Relaxed crystal structures

LuAg4 (I4/m), relaxed in PBE:
{"group": "I4/m", "cell": {"a": 6.774, "c": 4.187}, "sites": [["Lu", "2a", 0, 0, 0], ["Ag", "8h", 0.1967, 0.4023, 0]]}

LuAu4 (I4/m), relaxed in PBE:
{"group": "I4/m", "cell": {"a": 6.764, "c": 4.16}, "sites": [["Lu", "2a", 0, 0, 0], ["Au", "8h", 0.1998, 0.3986, 0]]}

Au4Al (I4/m), relaxed in PBE:
{"group": "I4/m", "cell": {"a": 7.524, "c": 3.073}, "sites": [["Al", "2a", 0, 0, 0], ["Au", "8h", 0.223, 0.4212, 0]]}

Au4In (I4/m), relaxed in PBE:
{"group": "I4/m", "cell": {"a": 6.638, "c": 4.25}, "sites": [["In", "2a", 0, 0, 0], ["Au", "8h", 0.1974, 0.3963, 0]]}

Pt4Al (I4/m), relaxed in PBE:
{"group": "I4/m", "cell": {"a": 6.185, "c": 4.012}, "sites": [["Al", "2a", 0, 0, 0], ["Pt", "8h", 0.1996, 0.3953, 0]]}

VAu4 (I4/m), relaxed in PBE:
{"group": "I4/m", "cell": {"a": 6.528, "c": 4.048}, "sites": [["V", "2a", 0, 0, 0], ["Au", "8h", 0.205, 0.3957, 0]]}

Pd4Ge (I4/m), relaxed in PBE:
{"group": "I4/m", "cell": {"a": 7.188, "c": 2.958}, "sites": [["Ge", "2a", 0, 0, 0], ["Pd", "8h", 0.2224, 0.4204, 0]]}

Pd4Bi (I4/m), relaxed in PBE:
{"group": "I4/m", "cell": {"a": 6.391, "c": 4.221}, "sites": [["Bi", "2a", 0, 0, 0], ["Pd", "8h", 0.1944, 0.4024, 0]]}
